Relaxed structures from a DFT study of interstitial C at the coincidence interface of Si-terminated CoSi2(111) with N-terminated wurtzite AlN(000-1)

They can include metastable forms and reference structures, such as a clean host or a free molecule. Learned potentials proposed many of the starting structures, and made any amorphous part.

A slab (Al52Co36N52Si72, net moment 8 μB), relaxed in r2SCAN with the first 53 atoms held:
212
Lattice="11.2757 0 0 -5.6379 9.765 0 0 0 33.66" pbc="T T F"
N 0.176 6.709 13.651
N 9.715 0.719 13.846
N 4.488 2.232 13.799
N 7.559 2.936 13.782
N -0.649 3.712 13.794
N 2.351 4.533 13.793
N 5.415 5.24 13.789
N -2.798 5.924 13.778
N 3.19 7.514 13.79
N 6.253 8.213 13.85
N -2.012 8.928 13.806
N 0.988 9.7 13.783
N 1.488 1.466 13.862
Al 6.229 1.706 14.346
Al 3.259 0.918 14.441
Al 9.303 2.517 14.44
Al 4.09 4 14.354
Al 7.144 4.7 14.353
Al -1.04 5.482 14.376
Al 1.856 6.281 14.371
Al 4.889 6.96 14.434
Al -0.272 8.388 14.364
Al 1.117 3.248 14.46
Al -3.301 7.631 14.463
Al 2.716 9.279 14.459
Al 0.179 0.21 14.569
Si 2.111 7.807 16.637
Si -1.71 7.852 16.642
Si 2.057 1.276 16.737
Si 9.616 1.294 16.721
Si 0.177 4.501 16.654
Si 5.817 7.832 16.716
Si 5.848 1.311 16.752
Si 3.943 4.515 16.758
Si 7.682 4.557 16.756
Co 0.189 6.721 16.759
Co 0.189 0.208 17.189
Co 3.943 0.233 17.203
Co 7.775 0.165 17.151
Co -1.701 3.445 17.211
Co 1.996 3.418 17.222
Co 3.966 6.725 17.178
Co -3.564 6.808 17.154
Co 5.824 3.458 17.36
Si -1.681 5.663 17.95
Si 2.048 5.628 17.963
Si 0.211 8.884 17.974
Si 7.712 2.344 18.084
Si 0.158 2.354 18.128
Si 3.924 2.384 18.12
Si 5.842 5.656 18.052
Si -3.567 8.929 18.094
Si 3.972 8.88 18.094
N 9.29 2.46 6.531
N 1.051 3.211 6.536
N 4.085 3.957 6.509
N -3.29 7.719 6.492
N -0.256 8.468 6.546
N 2.778 9.224 6.527
N 0.171 0.206 6.617
N 3.214 0.954 6.622
N 6.253 1.708 6.628
N 7.114 4.711 6.623
N -1.123 5.456 6.618
N 1.924 6.212 6.619
N 4.957 6.966 6.619
Al 9.661 0.723 6.911
Al -0.672 3.652 6.912
Al 2.374 4.405 6.902
Al -2.876 6.03 6.936
Al 0.17 6.764 6.947
Al 6.319 8.205 6.947
Al -1.984 8.91 6.897
Al 1.056 9.667 6.909
Al 1.463 1.506 6.963
Al 4.502 2.268 6.957
Al 7.613 2.944 6.963
Al 5.331 5.166 6.953
Al 3.209 7.53 6.95
N 9.743 0.708 8.891
N 1.482 1.446 8.903
N 4.511 2.198 8.909
N 7.538 2.965 8.908
N -0.684 3.717 8.885
N 2.349 4.473 8.886
N 5.398 5.233 8.904
N -2.854 5.955 8.885
N 0.184 6.706 8.891
N 3.223 7.463 8.89
N 6.233 8.229 8.894
N -2.007 8.986 8.884
N 1.05 9.745 8.888
Al -0.264 8.49 9.345
Al 0.176 0.209 9.444
Al 3.21 0.949 9.436
Al 6.244 1.707 9.431
Al 9.298 2.458 9.383
Al 1.052 3.218 9.385
Al 4.081 3.971 9.384
Al 7.123 4.717 9.429
Al -1.121 5.449 9.399
Al 1.925 6.21 9.402
Al 4.951 6.978 9.434
Al -3.296 7.723 9.379
Al 2.787 9.237 9.378
N 9.298 2.458 11.335
N 1.064 3.209 11.338
N 4.086 3.975 11.337
N -1.119 5.45 11.307
N 1.928 6.231 11.311
N -3.302 7.707 11.33
N -0.272 8.477 11.288
N 2.778 9.239 11.329
N 0.183 0.209 11.376
N 3.205 0.953 11.367
N 6.241 1.712 11.357
N 7.125 4.712 11.35
N 4.948 6.984 11.358
Al 0.178 6.721 11.772
Al 1.029 9.709 11.848
Al 9.72 0.711 11.897
Al 1.478 1.463 11.914
Al 4.501 2.218 11.87
Al 7.564 2.951 11.86
Al -0.67 3.708 11.856
Al 2.347 4.486 11.857
Al 5.391 5.229 11.865
Al -2.836 5.96 11.857
Al 3.206 7.494 11.861
Al 6.255 8.224 11.909
Al -1.999 8.953 11.86
Si 7.716 0.202 19.549
Si -3.57 6.734 19.539
Si 0.19 6.722 19.49
Si 3.954 6.72 19.546
Si 0.188 0.207 19.578
Si 3.945 0.217 19.566
Si -1.698 3.458 19.564
Si 2.054 3.458 19.577
Si 5.826 3.465 19.633
Co -1.668 5.651 20.227
Co 2.048 5.651 20.236
Co 0.193 8.866 20.238
Co 7.714 2.363 20.342
Co 5.833 5.652 20.324
Co -3.567 8.893 20.34
Co 3.947 8.885 20.337
Co 0.18 2.375 20.362
Co 3.935 2.376 20.364
Si 2.064 1.292 21.113
Si 5.828 1.271 21.08
Si 9.584 1.286 21.109
Si 0.187 4.559 21.082
Si 3.934 4.569 21.071
Si 7.727 4.56 21.065
Si -1.682 7.802 21.082
Si 2.065 7.8 21.084
Si 5.83 7.806 21.099
Si 7.716 2.376 22.643
Si -1.677 5.64 22.571
Si 2.068 5.639 22.577
Si 5.835 5.638 22.631
Si -3.558 8.889 22.646
Si 0.198 8.881 22.578
Si 3.954 8.886 22.645
Si 0.195 2.381 22.661
Si 3.953 2.378 22.658
Co 2.074 1.294 23.409
Co 5.835 1.279 23.376
Co 9.591 1.29 23.405
Co 0.195 4.562 23.372
Co 3.945 4.56 23.369
Co 7.725 4.556 23.363
Co -1.673 7.799 23.372
Co 2.068 7.799 23.375
Co 5.837 7.805 23.397
Si 5.835 3.466 24.138
Si 0.196 0.206 24.169
Si 3.959 0.199 24.159
Si 7.709 0.198 24.16
Si -1.679 3.472 24.153
Si 2.07 3.475 24.158
Si -3.552 6.719 24.153
Si 0.197 6.72 24.163
Si 3.948 6.722 24.154
Si 2.078 1.293 25.706
Si 5.836 1.288 25.679
Si 9.595 1.292 25.703
Si 0.198 4.554 25.677
Si 3.953 4.552 25.674
Si 7.719 4.552 25.669
Si -1.677 7.802 25.676
Si 2.074 7.802 25.678
Si 5.837 7.804 25.697
Co 3.96 0.207 26.448
Co 7.714 0.208 26.448
Co -1.681 3.466 26.441
Co 2.078 3.467 26.446
Co 5.837 3.465 26.426
Co -3.558 6.717 26.442
Co 3.957 6.718 26.442
Co 0.199 0.208 26.455
Co 0.199 6.719 26.456
Si 0.198 2.386 27.1
Si 3.963 2.382 27.089
Si 7.712 2.383 27.088
Si -1.681 5.633 27.103
Si 2.079 5.635 27.106
Si 5.838 5.629 27.087
Si -3.554 8.883 27.102
Si 0.199 8.886 27.109
Si 3.953 8.884 27.103

A slab (Al52CCo36N52Si72, net moment 8 μB), relaxed in r2SCAN with the first 53 atoms held:
213
Lattice="11.2757 0 0 -5.6379 9.765 0 0 0 33.66" pbc="T T F"
N 0.176 6.709 13.651
N 9.715 0.719 13.846
N 4.488 2.232 13.799
N 7.559 2.936 13.782
N -0.649 3.712 13.794
N 2.351 4.533 13.793
N 5.415 5.24 13.789
N -2.798 5.924 13.778
N 3.19 7.514 13.79
N 6.253 8.213 13.85
N -2.012 8.928 13.806
N 0.988 9.7 13.783
N 1.488 1.466 13.862
Al 6.229 1.706 14.346
Al 3.259 0.918 14.441
Al 9.303 2.517 14.44
Al 4.09 4 14.354
Al 7.144 4.7 14.353
Al -1.04 5.482 14.376
Al 1.856 6.281 14.371
Al 4.889 6.96 14.434
Al -0.272 8.388 14.364
Al 1.117 3.248 14.46
Al -3.301 7.631 14.463
Al 2.716 9.279 14.459
Al 0.179 0.21 14.569
Si 2.111 7.807 16.637
Si -1.71 7.852 16.642
Si 2.057 1.276 16.737
Si 9.616 1.294 16.721
Si 0.177 4.501 16.654
Si 5.817 7.832 16.716
Si 5.848 1.311 16.752
Si 3.943 4.515 16.758
Si 7.682 4.557 16.756
Co 0.189 6.721 16.759
Co 0.189 0.208 17.189
Co 3.943 0.233 17.203
Co 7.775 0.165 17.151
Co -1.701 3.445 17.211
Co 1.996 3.418 17.222
Co 3.966 6.725 17.178
Co -3.564 6.808 17.154
Co 5.824 3.458 17.36
Si -1.681 5.663 17.95
Si 2.048 5.628 17.963
Si 0.211 8.884 17.974
Si 7.712 2.344 18.084
Si 0.158 2.354 18.128
Si 3.924 2.384 18.12
Si 5.842 5.656 18.052
Si -3.567 8.929 18.094
Si 3.972 8.88 18.094
N 3.216 0.968 6.538
N 9.28 2.467 6.5
N 4.081 3.969 6.548
N -1.122 5.465 6.55
N 4.951 6.968 6.5
N -0.261 8.471 6.537
N 0.175 0.207 6.617
N 6.244 1.713 6.626
N 1.04 3.209 6.616
N 7.111 4.719 6.626
N 1.91 6.225 6.621
N -3.291 7.731 6.614
N 2.782 9.23 6.614
Al 9.705 0.783 6.947
Al 4.462 2.234 6.927
Al -0.749 3.721 6.897
Al 5.327 5.243 6.911
Al 0.122 6.738 6.909
Al 3.281 7.459 6.939
Al 6.201 8.174 6.949
Al -1.95 9.018 6.909
Al 1.001 9.681 6.949
Al 1.532 1.44 6.964
Al 7.608 2.946 6.953
Al 2.391 4.451 6.956
Al -2.806 5.959 6.951
N 9.731 0.691 8.894
N 1.465 1.464 8.904
N 4.523 2.203 8.908
N 7.544 2.967 8.904
N -0.668 3.696 8.882
N 2.34 4.465 8.896
N 5.394 5.22 8.901
N -2.875 5.973 8.891
N 0.197 6.717 8.888
N 3.206 7.484 8.886
N 6.26 8.241 8.895
N -2.011 8.961 8.888
N 1.062 9.745 8.892
Al -1.113 5.454 9.342
Al -0.262 8.475 9.35
Al 0.181 0.21 9.449
Al 3.212 0.951 9.393
Al 6.246 1.719 9.432
Al 9.299 2.458 9.382
Al 1.045 3.213 9.432
Al 4.092 3.965 9.386
Al 7.111 4.718 9.425
Al 1.918 6.223 9.403
Al 4.954 6.976 9.383
Al -3.296 7.723 9.429
Al 2.783 9.23 9.427
N 3.204 0.952 11.348
N 9.299 2.456 11.333
N 4.084 3.975 11.34
N -1.12 5.448 11.281
N 1.931 6.23 11.312
N 4.948 6.987 11.336
N -0.27 8.48 11.29
N 2.777 9.241 11.349
N 0.181 0.21 11.377
N 6.243 1.711 11.358
N 1.065 3.21 11.358
N 7.126 4.71 11.351
N -3.302 7.707 11.354
Al 0.175 6.718 11.764
Al 9.722 0.715 11.907
Al 1.483 1.459 11.916
Al 4.498 2.216 11.862
Al 7.564 2.952 11.859
Al -0.674 3.714 11.854
Al 2.351 4.488 11.864
Al 5.391 5.232 11.855
Al -2.831 5.955 11.854
Al 3.212 7.489 11.862
Al 6.249 8.221 11.91
Al -1.998 8.959 11.862
Al 1.026 9.71 11.857
Si 7.716 0.2 19.549
Si -3.569 6.735 19.537
Si 0.189 6.721 19.492
Si 3.955 6.721 19.546
Si 0.188 0.205 19.578
Si 3.945 0.215 19.56
Si -1.697 3.459 19.566
Si 2.052 3.456 19.578
Si 5.829 3.463 19.633
Co -1.669 5.654 20.231
Co 2.049 5.651 20.237
Co 0.189 8.863 20.239
Co 7.719 2.361 20.346
Co 5.833 5.651 20.324
Co -3.564 8.89 20.337
Co 3.947 8.882 20.343
Co 0.178 2.373 20.365
Co 3.935 2.374 20.361
Si 2.064 1.29 21.111
Si 5.829 1.27 21.074
Si 9.585 1.281 21.138
Si 0.187 4.558 21.08
Si 3.934 4.567 21.07
Si 7.728 4.559 21.065
Si -1.684 7.803 21.099
Si 2.065 7.798 21.091
Si 5.832 7.805 21.107
Si 7.737 2.371 22.647
Si 2.065 5.639 22.575
Si 5.836 5.639 22.626
Si -1.678 5.651 22.576
Si -3.568 8.889 22.634
Si 0.205 8.884 22.572
Si 3.952 8.882 22.649
Si 0.174 2.372 22.666
Si 3.95 2.373 22.652
Co 2.049 1.29 23.403
Co 5.86 1.28 23.365
Co 0.19 4.558 23.367
Co 3.943 4.561 23.366
Co 7.729 4.554 23.358
Co -1.673 7.813 23.4
Co 2.063 7.801 23.386
Co 5.838 7.806 23.407
Co 9.591 1.264 23.452
Si 3.96 0.215 24.095
Si 5.843 3.468 24.133
Si -3.557 6.715 24.146
Si 0.2 0.191 24.223
Si 7.704 0.184 24.211
Si -1.679 3.461 24.157
Si 2.063 3.474 24.153
Si 0.198 6.713 24.153
Si 3.948 6.724 24.155
Si 2.046 1.319 25.686
Si 5.862 1.321 25.654
Si 0.182 4.546 25.671
Si 7.729 4.546 25.662
Si 3.95 4.579 25.658
Si -1.678 7.784 25.69
Si 2.084 7.777 25.675
Si 5.82 7.779 25.692
Si 9.59 1.22 25.756
Co 3.961 0.391 26.38
Co -1.684 3.413 26.443
Co 5.859 3.477 26.43
Co -3.557 6.719 26.429
Co 0.194 6.717 26.439
Co 7.631 0.157 26.541
Co 2.05 3.475 26.45
Co 3.953 6.721 26.454
Co 0.27 0.158 26.55
Si 3.959 2.52 27.044
Si 0.196 2.375 27.117
Si 7.706 2.373 27.106
Si -1.685 5.573 27.075
Si 2.074 5.63 27.106
Si 5.84 5.627 27.09
Si 3.948 8.878 27.155
Si -3.491 8.809 27.336
Si 0.129 8.804 27.348
C -1.683 9.073 27.779

A slab (Al52CCo36N52Si72, net moment 8 μB), relaxed in r2SCAN with the first 53 atoms held:
213
Lattice="11.2757 0 0 -5.6379 9.765 0 0 0 33.66" pbc="T T F"
N 0.176 6.709 13.651
N 9.715 0.719 13.846
N 4.488 2.232 13.799
N 7.559 2.936 13.782
N -0.649 3.712 13.794
N 2.351 4.533 13.793
N 5.415 5.24 13.789
N -2.798 5.924 13.778
N 3.19 7.514 13.79
N 6.253 8.213 13.85
N -2.012 8.928 13.806
N 0.988 9.7 13.783
N 1.488 1.466 13.862
Al 6.229 1.706 14.346
Al 3.259 0.918 14.441
Al 9.303 2.517 14.44
Al 4.09 4 14.354
Al 7.144 4.7 14.353
Al -1.04 5.482 14.376
Al 1.856 6.281 14.371
Al 4.889 6.96 14.434
Al -0.272 8.388 14.364
Al 1.117 3.248 14.46
Al -3.301 7.631 14.463
Al 2.716 9.279 14.459
Al 0.179 0.21 14.569
Si 2.111 7.807 16.637
Si -1.71 7.852 16.642
Si 2.057 1.276 16.737
Si 9.616 1.294 16.721
Si 0.177 4.501 16.654
Si 5.817 7.832 16.716
Si 5.848 1.311 16.752
Si 3.943 4.515 16.758
Si 7.682 4.557 16.756
Co 0.189 6.721 16.759
Co 0.189 0.208 17.189
Co 3.943 0.233 17.203
Co 7.775 0.165 17.151
Co -1.701 3.445 17.211
Co 1.996 3.418 17.222
Co 3.966 6.725 17.178
Co -3.564 6.808 17.154
Co 5.824 3.458 17.36
Si -1.681 5.663 17.95
Si 2.048 5.628 17.963
Si 0.211 8.884 17.974
Si 7.712 2.344 18.084
Si 0.158 2.354 18.128
Si 3.924 2.384 18.12
Si 5.842 5.656 18.052
Si -3.567 8.929 18.094
Si 3.972 8.88 18.094
N 3.216 0.968 6.537
N 9.28 2.466 6.5
N -1.122 5.465 6.548
N 4.951 6.968 6.5
N -0.26 8.471 6.539
N 0.176 0.207 6.617
N 6.244 1.714 6.627
N 1.04 3.209 6.616
N 4.081 3.968 6.55
N 7.111 4.72 6.625
N 1.91 6.225 6.621
N -3.29 7.731 6.614
N 2.782 9.23 6.613
Al 9.705 0.783 6.947
Al 4.462 2.233 6.927
Al -0.749 3.721 6.897
Al 5.327 5.244 6.912
Al 0.121 6.737 6.909
Al 3.281 7.458 6.939
Al 6.202 8.173 6.949
Al -1.95 9.019 6.909
Al 1.001 9.681 6.95
Al 1.532 1.44 6.964
Al 7.609 2.947 6.953
Al 2.391 4.451 6.957
Al -2.806 5.96 6.95
N 9.731 0.691 8.894
N 1.466 1.464 8.904
N 4.523 2.202 8.908
N 7.544 2.968 8.904
N -0.668 3.696 8.882
N 2.34 4.465 8.897
N 5.394 5.22 8.901
N -2.875 5.972 8.891
N 0.197 6.716 8.888
N 3.206 7.483 8.887
N 6.259 8.24 8.896
N -2.011 8.961 8.887
N 1.062 9.745 8.892
Al -1.113 5.453 9.343
Al -0.262 8.475 9.349
Al 0.181 0.21 9.448
Al 3.212 0.951 9.394
Al 6.247 1.719 9.431
Al 9.299 2.458 9.382
Al 1.045 3.213 9.432
Al 4.093 3.964 9.385
Al 7.111 4.718 9.427
Al 1.918 6.223 9.403
Al 4.954 6.976 9.384
Al -3.296 7.723 9.428
Al 2.784 9.229 9.428
N 3.204 0.952 11.349
N 9.299 2.456 11.333
N 4.084 3.975 11.339
N -1.12 5.448 11.282
N 1.931 6.23 11.313
N 4.948 6.987 11.337
N -0.27 8.48 11.29
N 2.777 9.241 11.349
N 0.181 0.21 11.376
N 6.243 1.71 11.357
N 1.065 3.21 11.358
N 7.126 4.71 11.351
N -3.302 7.707 11.353
Al 0.175 6.718 11.764
Al 9.723 0.715 11.907
Al 1.482 1.459 11.916
Al 4.498 2.216 11.862
Al 7.564 2.951 11.859
Al -0.674 3.714 11.855
Al 2.351 4.488 11.864
Al 5.39 5.232 11.856
Al -2.831 5.955 11.854
Al 3.211 7.489 11.862
Al 6.249 8.222 11.91
Al -1.998 8.958 11.862
Al 1.026 9.71 11.857
Si -3.564 6.734 19.541
Si 0.189 6.722 19.493
Si 3.951 6.723 19.548
Si 0.186 0.201 19.581
Si 3.945 0.212 19.566
Si 7.715 0.2 19.553
Si -1.697 3.462 19.562
Si 2.051 3.46 19.575
Si 5.829 3.472 19.634
Co -1.664 5.651 20.228
Co 2.045 5.653 20.239
Co 0.191 8.864 20.244
Co 7.715 2.368 20.344
Co 5.836 5.662 20.328
Co -3.561 8.887 20.349
Co 3.94 8.881 20.349
Co 0.181 2.373 20.352
Co 3.936 2.376 20.356
Si 2.065 1.293 21.105
Si 5.83 1.27 21.079
Si 9.583 1.289 21.115
Si 0.187 4.553 21.099
Si 3.936 4.572 21.055
Si 7.729 4.566 21.076
Si -1.677 7.797 21.12
Si 2.059 7.799 21.121
Si 5.829 7.815 21.125
Si 0.191 2.363 22.639
Si 3.964 2.383 22.641
Si 7.71 2.396 22.644
Si -1.673 5.638 22.563
Si 2.059 5.633 22.573
Si 5.847 5.694 22.637
Si 0.186 8.879 22.581
Si -3.536 8.875 22.655
Si 3.915 8.881 22.661
Co 3.967 4.587 23.339
Co 2.084 1.279 23.394
Co 5.832 1.282 23.373
Co 9.573 1.29 23.409
Co 0.189 4.54 23.391
Co 7.724 4.59 23.377
Co -1.659 7.771 23.432
Co 2.022 7.772 23.433
Co 5.83 7.867 23.438
Si -1.701 3.473 24.149
Si 2.132 3.453 24.094
Si 5.842 3.473 24.131
Si 3.962 0.188 24.168
Si 7.697 0.19 24.168
Si 0.189 0.274 24.226
Si -3.573 6.75 24.197
Si 3.946 6.742 24.161
Si 0.177 6.679 24.253
Si 0.375 4.496 25.587
Si 4.005 4.604 25.628
Si 2.145 1.294 25.681
Si 5.818 1.278 25.666
Si 9.522 1.333 25.697
Si 7.673 4.606 25.66
Si -1.665 7.748 25.733
Si 1.998 7.738 25.745
Si 5.821 7.964 25.737
Co 2.215 3.444 26.375
Co -1.785 3.482 26.439
Co 5.836 3.486 26.431
Co 3.987 6.799 26.448
Co 3.986 0.149 26.464
Co 7.671 0.157 26.455
Co -3.653 6.797 26.505
Co 0.169 0.448 26.556
Co 0.159 6.485 26.661
Si 7.64 2.333 27.039
Si 4.019 2.333 27.1
Si 2.231 5.594 27.123
Si 5.787 5.635 27.09
Si 0.191 8.787 27.149
Si 3.961 8.949 27.122
Si -3.605 8.979 27.133
C -0.538 4.617 27.325
Si -1.962 5.781 27.343
Si 0.318 2.785 27.384

A slab (Al52Co36N52Si72, net moment 8 μB), relaxed in r2SCAN with the first 53 atoms held:
212
Lattice="11.2757 0 0 -5.6379 9.765 0 0 0 33.66" pbc="T T F"
N 0.176 6.709 13.651
N 9.715 0.719 13.846
N 4.488 2.232 13.799
N 7.559 2.936 13.782
N -0.649 3.712 13.794
N 2.351 4.533 13.793
N 5.415 5.24 13.789
N -2.798 5.924 13.778
N 3.19 7.514 13.79
N 6.253 8.213 13.85
N -2.012 8.928 13.806
N 0.988 9.7 13.783
N 1.488 1.466 13.862
Al 6.229 1.706 14.346
Al 3.259 0.918 14.441
Al 9.303 2.517 14.44
Al 4.09 4 14.354
Al 7.144 4.7 14.353
Al -1.04 5.482 14.376
Al 1.856 6.281 14.371
Al 4.889 6.96 14.434
Al -0.272 8.388 14.364
Al 1.117 3.248 14.46
Al -3.301 7.631 14.463
Al 2.716 9.279 14.459
Al 0.179 0.21 14.569
Si 2.111 7.807 16.637
Si -1.71 7.852 16.642
Si 2.057 1.276 16.737
Si 9.616 1.294 16.721
Si 0.177 4.501 16.654
Si 5.817 7.832 16.716
Si 5.848 1.311 16.752
Si 3.943 4.515 16.758
Si 7.682 4.557 16.756
Co 0.189 6.721 16.759
Co 0.189 0.208 17.189
Co 3.943 0.233 17.203
Co 7.775 0.165 17.151
Co -1.701 3.445 17.211
Co 1.996 3.418 17.222
Co 3.966 6.725 17.178
Co -3.564 6.808 17.154
Co 5.824 3.458 17.36
Si -1.681 5.663 17.95
Si 2.048 5.628 17.963
Si 0.211 8.884 17.974
Si 7.712 2.344 18.084
Si 0.158 2.354 18.128
Si 3.924 2.384 18.12
Si 5.842 5.656 18.052
Si -3.567 8.929 18.094
Si 3.972 8.88 18.094
N 3.216 0.968 6.537
N 9.28 2.467 6.5
N -1.122 5.465 6.548
N 4.951 6.968 6.5
N -0.26 8.471 6.539
N 0.176 0.207 6.617
N 6.245 1.714 6.627
N 1.04 3.209 6.617
N 4.081 3.968 6.551
N 7.111 4.72 6.626
N 1.91 6.225 6.621
N -3.29 7.731 6.614
N 2.783 9.23 6.614
Al 9.705 0.783 6.947
Al 4.462 2.233 6.927
Al -0.75 3.721 6.897
Al 5.327 5.244 6.912
Al 0.121 6.737 6.909
Al 3.282 7.458 6.939
Al 6.201 8.173 6.949
Al -1.95 9.019 6.909
Al 1.532 1.44 6.965
Al 7.609 2.946 6.953
Al 2.391 4.451 6.957
Al -2.805 5.96 6.951
Al 1.001 9.681 6.95
N 9.731 0.691 8.894
N 1.466 1.464 8.904
N 4.524 2.202 8.908
N 7.544 2.968 8.904
N -0.668 3.696 8.882
N 2.339 4.465 8.897
N 5.394 5.22 8.902
N -2.876 5.972 8.891
N 0.197 6.717 8.889
N 3.206 7.483 8.887
N 6.26 8.24 8.896
N -2.011 8.961 8.888
N 1.062 9.745 8.892
Al -1.113 5.454 9.342
Al -0.262 8.475 9.348
Al 0.181 0.21 9.447
Al 3.212 0.951 9.394
Al 6.247 1.719 9.431
Al 9.299 2.458 9.382
Al 1.045 3.213 9.432
Al 4.093 3.964 9.384
Al 7.111 4.718 9.427
Al 1.918 6.223 9.403
Al 4.954 6.976 9.384
Al -3.296 7.723 9.428
Al 2.784 9.229 9.428
N 3.204 0.952 11.349
N 9.299 2.456 11.333
N 4.084 3.975 11.339
N -1.12 5.448 11.282
N 1.931 6.23 11.313
N 4.948 6.987 11.337
N -0.27 8.48 11.29
N 2.778 9.241 11.349
N 0.181 0.21 11.376
N 6.243 1.71 11.357
N 1.065 3.21 11.358
N 7.126 4.71 11.352
N -3.302 7.707 11.354
Al 0.175 6.718 11.764
Al 9.723 0.715 11.907
Al 1.483 1.459 11.916
Al 4.498 2.216 11.862
Al 7.564 2.951 11.859
Al -0.674 3.714 11.854
Al 2.351 4.488 11.864
Al 5.39 5.232 11.856
Al -2.832 5.955 11.854
Al 3.211 7.489 11.862
Al 6.249 8.222 11.91
Al -1.998 8.958 11.861
Al 1.026 9.711 11.857
Si 7.716 0.202 19.549
Si -3.569 6.734 19.539
Si 0.19 6.721 19.49
Si 3.954 6.72 19.546
Si 0.188 0.207 19.578
Si 3.945 0.216 19.566
Si -1.698 3.459 19.564
Si 2.054 3.458 19.577
Si 5.826 3.465 19.633
Co -1.668 5.651 20.227
Co 2.048 5.651 20.236
Co 0.193 8.866 20.238
Co 7.715 2.363 20.342
Co 5.833 5.652 20.324
Co -3.567 8.893 20.34
Co 3.947 8.885 20.337
Co 0.18 2.375 20.362
Co 3.935 2.375 20.364
Si 2.064 1.292 21.113
Si 5.828 1.271 21.08
Si 9.584 1.286 21.109
Si 0.188 4.559 21.082
Si 3.934 4.568 21.071
Si 7.727 4.56 21.065
Si -1.682 7.802 21.082
Si 2.066 7.8 21.084
Si 5.83 7.806 21.099
Si 7.716 2.375 22.643
Si -1.677 5.64 22.57
Si 2.068 5.639 22.577
Si 5.836 5.638 22.631
Si -3.557 8.889 22.646
Si 0.198 8.881 22.578
Si 3.954 8.886 22.645
Si 0.195 2.381 22.661
Si 3.953 2.377 22.658
Co 2.074 1.294 23.409
Co 5.835 1.279 23.376
Co 9.592 1.289 23.405
Co 0.196 4.562 23.373
Co 3.945 4.56 23.369
Co 7.726 4.555 23.362
Co -1.673 7.799 23.372
Co 2.068 7.799 23.375
Co 5.837 7.804 23.396
Si 5.836 3.466 24.138
Si 0.196 0.206 24.169
Si 3.959 0.199 24.159
Si 7.709 0.198 24.16
Si -1.679 3.472 24.153
Si 2.071 3.475 24.158
Si -3.552 6.719 24.153
Si 0.197 6.72 24.163
Si 3.948 6.722 24.154
Si 2.078 1.293 25.706
Si 5.837 1.288 25.679
Si 9.595 1.292 25.703
Si 0.198 4.554 25.677
Si 3.953 4.552 25.674
Si 7.719 4.551 25.669
Si -1.676 7.801 25.676
Si 2.074 7.802 25.678
Si 5.837 7.804 25.697
Co 3.96 0.207 26.448
Co 7.715 0.207 26.448
Co -1.681 3.466 26.441
Co 2.079 3.467 26.446
Co 5.837 3.465 26.426
Co -3.557 6.717 26.442
Co 3.957 6.718 26.442
Co 0.2 0.208 26.455
Co 0.2 6.719 26.456
Si 0.198 2.385 27.1
Si 3.964 2.382 27.089
Si 7.712 2.383 27.088
Si -1.68 5.633 27.103
Si 2.079 5.634 27.106
Si 5.838 5.628 27.087
Si -3.554 8.883 27.102
Si 0.2 8.886 27.109
Si 3.953 8.884 27.103
